Relaxed structures: P3221 SiO2(10-10) on P63/mmc WS2(0001)

2 cells of SiO2(10-10) on 6 of WS2(0001), with [0001] along [1-100]; the film is strained by +1.9% and −2.5% in the plane and +0.0% along its normal. The learned potential PET-MAD placed the film on the substrate, for up to three pairs of terminations. DFT then relaxed up to 6 Å on each side of the interface, with the rest of the substrate held and the rest of the film rigid, and the same atoms of each slab alone.

The interface (60 O, 48 S, 30 Si and 24 W atoms), relaxed in r2SCAN+rVV10:
162
Lattice="0 5.4861 0 -9.5022 0 0 0 0 57.6" pbc="T T F"
S -7.917 0.913 6.961
S -4.75 0.913 6.961
S -1.582 0.913 6.961
S -9.501 3.656 6.961
S -6.334 3.656 6.961
S -3.166 3.656 6.961
W -6.335 1.827 8.523
W -3.168 1.827 8.523
W -0.001 1.827 8.523
W -7.919 4.57 8.523
W -4.752 4.57 8.523
W -1.584 4.57 8.523
S -7.918 0.914 10.085
S -4.751 0.914 10.085
S -1.584 0.914 10.085
S -6.335 3.657 10.085
S -3.167 3.657 10.085
S 0 3.657 10.085
S -6.335 1.829 13.137
S -3.167 1.829 13.137
S 0 1.829 13.137
S -7.918 4.572 13.137
S -4.751 4.572 13.137
S -1.584 4.572 13.137
W -7.918 0.914 14.699
W -4.751 0.914 14.699
W -1.584 0.914 14.699
W -6.335 3.657 14.699
W -3.167 3.657 14.699
W 0 3.657 14.699
S -6.335 1.829 16.261
S -3.167 1.829 16.261
S 0 1.829 16.261
S -7.918 4.572 16.261
S -4.751 4.572 16.261
S -1.584 4.572 16.261
S -7.918 0.914 19.347
S -4.751 0.914 19.347
S -1.584 0.914 19.347
S -6.335 3.657 19.347
S -3.167 3.657 19.347
S 0 3.657 19.347
W -6.335 1.829 20.909
W -3.167 1.829 20.909
W 0 1.829 20.909
W -7.918 4.572 20.909
W -4.751 4.572 20.909
W -1.584 4.572 20.909
S -7.918 0.914 22.471
S -4.751 0.914 22.471
S -1.584 0.914 22.471
S -6.335 3.657 22.471
S -3.167 3.657 22.471
S 0 3.657 22.471
S -0.012 0.006 25.528
S -7.92 2.747 25.501
S -6.317 5.473 25.516
S -3.154 0.026 25.565
S -4.724 2.757 25.568
S -1.596 2.762 25.575
W -9.486 1.839 27.084
W -6.351 1.813 27.06
W -3.154 1.831 27.146
W -7.912 4.574 27.076
W -4.744 4.602 27.121
W -1.576 4.595 27.131
S -9.47 0.025 28.638
S -7.889 2.742 28.621
S -4.82 2.749 28.643
S -6.354 0.008 28.665
S -3.159 0.015 28.695
S -1.536 2.752 28.713
O -8.943 4.01 30.78
O -3.767 4.117 30.916
Si -4.798 2.998 31.08
Si -0.382 2.888 31.21
O -4.495 1.426 31.314
O -9.471 1.341 31.353
O -6.204 3.359 31.799
O -1.62 3.211 32.163
O -7.326 0.214 32.48
O -2.499 0.265 32.68
Si -8.822 0.732 32.727
Si -4.013 0.792 32.737
Si -6.403 4.476 32.981
Si -1.663 4.48 33.188
O -4.974 5.137 33.346
O -0.166 5.033 33.418
O -8.836 2.012 33.738
O -4.06 2.087 33.739
O -6.988 3.777 34.314
O -2.221 3.865 34.558
Si -7.938 2.623 34.937
Si -3.175 2.628 34.975
O -7.045 1.407 35.525
O -2.296 1.389 35.523
O -8.879 3.23 36.115
O -4.127 3.23 36.115
O -5.041 0.169 36.682
O -0.29 0.169 36.682
Si -6.51 0.784 36.915
Si -1.758 0.784 36.915
Si -8.884 4.424 37.205
Si -4.133 4.424 37.205
O -7.415 5.039 37.439
O -2.664 5.039 37.439
O -6.505 1.981 38.003
O -1.753 1.981 38.003
O -9.413 3.803 38.594
O -4.662 3.803 38.594
Si -5.582 2.604 39.169
Si -0.831 2.604 39.169
O -9.418 1.401 39.744
O -4.667 1.401 39.744
O -6.503 3.23 40.334
O -1.752 3.23 40.334
O -7.416 0.169 40.901
O -2.665 0.169 40.901
Si -8.885 0.784 41.134
Si -4.134 0.784 41.134
Si -6.508 4.424 41.425
Si -1.757 4.424 41.425
O -5.04 5.039 41.658
O -0.289 5.039 41.658
O -8.88 1.981 42.222
O -4.129 1.981 42.222
O -7.037 3.803 42.814
O -2.286 3.803 42.814
Si -7.957 2.604 43.388
Si -3.206 2.604 43.388
O -7.042 1.401 43.963
O -2.291 1.401 43.963
O -8.879 3.23 44.553
O -4.127 3.23 44.553
O -5.041 0.169 45.12
O -0.29 0.169 45.12
Si -6.51 0.784 45.353
Si -1.758 0.784 45.353
Si -8.881 4.417 45.645
Si -4.13 4.417 45.645
O -7.415 5.043 45.895
O -2.664 5.043 45.895
O -6.541 2.006 46.424
O -1.79 2.006 46.424
O -9.378 3.737 47.017
O -4.627 3.737 47.017
Si -5.605 2.598 47.605
Si -0.854 2.598 47.605
O -4.934 1.322 48.296
O -0.183 1.322 48.296
O -6.501 3.379 48.725
O -1.75 3.379 48.725
O -8.257 5.135 49.522
O -3.506 5.135 49.522
Si -6.808 4.609 49.643
Si -2.057 4.609 49.643
Si -9.227 0.966 49.861
Si -4.476 0.966 49.861
O -5.777 0.014 50.408
O -1.026 0.014 50.408
O -8.694 2.145 50.678
O -3.943 2.145 50.678

The strained slab of P3221 SiO2(10-10) alone (60 O and 30 Si atoms), relaxed in r2SCAN+rVV10:
90
Lattice="0 5.4861 0 -9.5022 0 0 0 0 34.56" pbc="T T F"
O -4.695 3.675 7.018
O -8.996 3.943 7.567
Si -5.251 2.802 8.114
Si -0.321 2.918 8.306
O -9.443 1.388 8.604
O -4.693 1.369 8.59
O -6.391 3.222 9.182
O -1.653 3.272 9.158
O -7.376 0.174 9.775
O -2.638 0.197 9.772
Si -8.858 0.754 9.973
Si -4.124 0.775 9.978
Si -6.474 4.422 10.268
Si -1.737 4.453 10.279
O -4.997 5.018 10.523
O -0.258 5.034 10.553
O -8.86 1.985 11.044
O -4.128 1.984 11.06
O -7.018 3.793 11.648
O -2.277 3.794 11.644
Si -7.942 2.6 12.224
Si -3.196 2.599 12.225
O -7.029 1.397 12.804
O -2.276 1.4 12.803
O -8.856 3.234 13.394
O -4.104 3.234 13.394
O -5.018 0.174 13.961
O -0.267 0.174 13.961
Si -6.487 0.789 14.194
Si -1.736 0.789 14.194
Si -8.861 4.429 14.485
Si -4.11 4.429 14.485
O -7.393 5.043 14.718
O -2.642 5.043 14.718
O -6.482 1.986 15.282
O -1.731 1.986 15.282
O -9.39 3.808 15.874
O -4.639 3.808 15.874
Si -5.559 2.608 16.448
Si -0.808 2.608 16.448
O -9.395 1.405 17.023
O -4.644 1.405 17.023
O -6.48 3.234 17.613
O -1.729 3.234 17.613
O -7.393 0.174 18.18
O -2.642 0.174 18.18
Si -8.862 0.789 18.413
Si -4.111 0.789 18.413
Si -6.485 4.429 18.704
Si -1.734 4.429 18.704
O -5.017 5.043 18.938
O -0.266 5.043 18.938
O -8.857 1.986 19.502
O -4.106 1.986 19.502
O -7.015 3.808 20.093
O -2.264 3.808 20.093
Si -7.934 2.608 20.667
Si -3.183 2.608 20.667
O -7.019 1.405 21.242
O -2.268 1.405 21.242
O -8.856 3.234 21.832
O -4.104 3.234 21.832
O -5.018 0.174 22.399
O -0.267 0.174 22.399
Si -6.487 0.789 22.632
Si -1.736 0.789 22.632
Si -8.858 4.421 22.924
Si -4.107 4.421 22.924
O -7.392 5.048 23.175
O -2.641 5.048 23.175
O -6.518 2.011 23.703
O -1.767 2.011 23.703
O -9.355 3.741 24.297
O -4.604 3.741 24.297
Si -5.582 2.602 24.885
Si -0.831 2.602 24.885
O -4.911 1.327 25.576
O -0.16 1.327 25.576
O -6.478 3.384 26.004
O -1.727 3.384 26.004
O -8.234 5.139 26.802
O -3.483 5.139 26.802
Si -6.785 4.613 26.923
Si -2.034 4.613 26.923
Si -9.204 0.971 27.14
Si -4.453 0.971 27.14
O -5.754 0.019 27.688
O -1.003 0.019 27.688
O -8.671 2.15 27.957
O -3.92 2.15 27.957

The interface (60 O, 48 S, 30 Si and 24 W atoms), relaxed in r2SCAN+rVV10:
162
Lattice="0 5.4861 0 -9.5022 0 0 0 0 60.48" pbc="T T F"
S -7.917 0.913 7.884
S -4.75 0.913 7.884
S -1.582 0.913 7.884
S -9.501 3.656 7.884
S -6.334 3.656 7.884
S -3.166 3.656 7.884
W -6.335 1.827 9.446
W -3.168 1.827 9.446
W -0.001 1.827 9.446
W -7.919 4.57 9.446
W -4.752 4.57 9.446
W -1.584 4.57 9.446
S -7.918 0.914 11.008
S -4.751 0.914 11.008
S -1.584 0.914 11.008
S -6.335 3.657 11.008
S -3.167 3.657 11.008
S 0 3.657 11.008
S -6.335 1.829 14.061
S -3.167 1.829 14.061
S 0 1.829 14.061
S -7.918 4.572 14.061
S -4.751 4.572 14.061
S -1.584 4.572 14.061
W -7.918 0.914 15.623
W -4.751 0.914 15.623
W -1.584 0.914 15.623
W -6.335 3.657 15.623
W -3.167 3.657 15.623
W 0 3.657 15.623
S -6.335 1.829 17.184
S -3.167 1.829 17.184
S 0 1.829 17.184
S -7.918 4.572 17.184
S -4.751 4.572 17.184
S -1.584 4.572 17.184
S -7.918 0.914 20.27
S -4.751 0.914 20.27
S -1.584 0.914 20.27
S -6.335 3.657 20.27
S -3.167 3.657 20.27
S 0 3.657 20.27
W -6.335 1.829 21.832
W -3.167 1.829 21.832
W 0 1.829 21.832
W -7.918 4.572 21.832
W -4.751 4.572 21.832
W -1.584 4.572 21.832
S -7.918 0.914 23.394
S -4.751 0.914 23.394
S -1.584 0.914 23.394
S -6.335 3.657 23.394
S -3.167 3.657 23.394
S 0 3.657 23.394
S -1.622 2.729 26.446
S -7.934 2.742 26.477
S -4.797 2.759 26.486
S -6.363 5.467 26.533
S -3.22 5.473 26.477
S -0.012 5.453 26.466
W -3.201 1.827 28.022
W -0.039 1.807 28.004
W -1.618 4.556 28.014
W -6.364 1.821 28.051
W -7.957 4.551 28.077
W -4.772 4.572 28.086
S -3.157 0.013 29.6
S -7.972 2.699 29.568
S -4.778 2.739 29.581
S -1.613 2.732 29.578
S -0.061 5.47 29.576
S -6.372 0.005 29.72
O -3.48 3.673 31.741
O -8.345 4.044 31.879
O -4.739 1.241 32.04
O -0.151 1.56 32.081
Si -6.143 0.525 32.231
O -7.223 1.622 32.591
Si -8.48 2.672 32.585
Si -3.816 2.48 32.663
Si -1.281 0.749 32.783
O -2.538 1.55 33.188
O -6.104 4.803 33.276
O -1.216 4.765 33.331
O -4.46 2.905 34.11
O -8.966 2.897 34.163
Si -5.281 4.212 34.551
Si -0.37 4.155 34.597
O -4.38 5.429 35.126
O -9.083 5.461 35.129
O -1.429 3.636 35.7
O -6.267 3.669 35.724
O -7.103 1.208 36.291
O -2.369 1.218 36.279
Si -8.574 0.613 36.523
Si -3.846 0.599 36.498
Si -6.212 2.452 36.803
Si -1.461 2.452 36.803
O -9.495 1.837 37.036
O -4.744 1.837 37.036
O -8.584 4.895 37.6
O -3.833 4.895 37.6
O -6.742 3.073 38.192
O -1.991 3.073 38.192
Si -7.662 4.272 38.766
Si -2.91 4.272 38.766
O -6.747 5.475 39.341
O -1.995 5.475 39.341
O -8.583 3.646 39.931
O -3.832 3.646 39.931
O -9.496 1.221 40.498
O -4.745 1.221 40.498
Si -6.214 0.606 40.731
Si -1.463 0.606 40.731
Si -8.588 2.452 41.022
Si -3.837 2.452 41.022
O -7.12 1.837 41.255
O -2.369 1.837 41.255
O -6.209 4.895 41.82
O -1.458 4.895 41.82
O -9.117 3.073 42.411
O -4.366 3.073 42.411
Si -5.286 4.272 42.985
Si -0.535 4.272 42.985
O -9.122 5.475 43.561
O -4.371 5.475 43.561
O -6.207 3.646 44.151
O -1.456 3.646 44.151
O -7.12 1.221 44.718
O -2.369 1.221 44.718
Si -8.589 0.606 44.95
Si -3.838 0.606 44.95
Si -6.212 2.452 45.241
Si -1.461 2.452 45.241
O -9.495 1.837 45.475
O -4.744 1.837 45.475
O -8.584 4.895 46.039
O -3.833 4.895 46.039
O -6.75 3.066 46.631
O -1.999 3.066 46.631
Si -7.676 4.258 47.205
Si -2.925 4.258 47.205
O -6.762 5.439 47.822
O -2.011 5.439 47.822
O -8.614 3.633 48.36
O -3.863 3.633 48.36
O -9.491 1.188 48.916
O -4.74 1.188 48.916
Si -6.217 0.605 49.186
Si -1.466 0.605 49.186
Si -8.606 2.432 49.44
Si -3.855 2.432 49.44
O -7.128 1.842 49.684
O -2.377 1.842 49.684
O -6.148 4.935 50.327
O -1.397 4.935 50.327
O -9.19 3.032 50.823
O -4.439 3.032 50.823
Si -5.064 4.396 51.4
Si -0.313 4.396 51.4
O -9.4 5.076 52.678
O -4.649 5.076 52.678

The strained slab of P3221 SiO2(10-10) alone (60 O and 30 Si atoms), relaxed in r2SCAN+rVV10:
90
Lattice="0 5.4861 0 -9.5022 0 0 0 0 35.84" pbc="T T F"
O -0.341 3.416 7.341
O -3.234 4.23 7.881
O -0.849 0.804 7.967
O -5.437 2.225 7.973
Si -0.066 2.248 8.299
Si -2.218 0.059 8.425
O -7.968 1.596 8.442
O -3.175 1.42 8.543
Si -3.916 2.85 8.51
Si -6.487 1.223 8.633
O -6.145 5.358 9.423
O -0.167 2.841 9.897
O -1.874 4.978 9.88
O -4.45 3.295 9.984
Si -0.702 4.186 10.635
Si -5.373 4.446 10.631
O -9.109 5.293 11.19
O -4.462 0.099 11.258
O -6.265 3.646 11.738
O -1.524 3.69 11.93
O -7.192 1.232 12.337
O -2.398 1.203 12.389
Si -8.666 0.564 12.566
Si -3.86 0.615 12.646
Si -6.261 2.443 12.903
Si -1.51 2.443 12.903
O -4.792 1.829 13.137
O -0.041 1.829 13.137
O -8.633 4.887 13.701
O -3.881 4.887 13.701
O -6.79 3.064 14.292
O -2.039 3.064 14.292
Si -7.71 4.264 14.866
Si -2.959 4.264 14.866
O -6.795 5.467 15.442
O -2.044 5.467 15.442
O -8.631 3.638 16.032
O -3.88 3.638 16.032
O -4.793 1.212 16.599
O -0.042 1.212 16.599
Si -6.262 0.597 16.832
Si -1.511 0.597 16.832
Si -8.636 2.443 17.122
Si -3.885 2.443 17.122
O -7.168 1.829 17.356
O -2.417 1.829 17.356
O -6.257 4.887 17.92
O -1.506 4.887 17.92
O -9.165 3.064 18.511
O -4.414 3.064 18.511
Si -5.334 4.264 19.085
Si -0.583 4.264 19.085
O -9.17 5.467 19.661
O -4.419 5.467 19.661
O -6.255 3.638 20.251
O -1.504 3.638 20.251
O -7.169 1.212 20.818
O -2.418 1.212 20.818
Si -8.637 0.597 21.051
Si -3.886 0.597 21.051
Si -6.261 2.443 21.341
Si -1.51 2.443 21.341
O -4.792 1.829 21.575
O -0.041 1.829 21.575
O -8.633 4.887 22.139
O -3.881 4.887 22.139
O -6.798 3.057 22.731
O -2.047 3.057 22.731
Si -7.724 4.249 23.305
Si -2.973 4.249 23.305
O -6.81 5.43 23.922
O -2.059 5.43 23.922
O -8.662 3.624 24.46
O -3.911 3.624 24.46
O -4.788 1.179 25.016
O -0.037 1.179 25.016
Si -6.265 0.596 25.286
Si -1.514 0.596 25.286
Si -8.654 2.423 25.54
Si -3.903 2.423 25.54
O -7.176 1.833 25.784
O -2.425 1.833 25.784
O -6.196 4.926 26.427
O -1.445 4.926 26.427
O -9.238 3.023 26.923
O -4.487 3.023 26.923
Si -5.112 4.387 27.501
Si -0.361 4.387 27.501
O -9.448 5.067 28.778
O -4.697 5.067 28.778
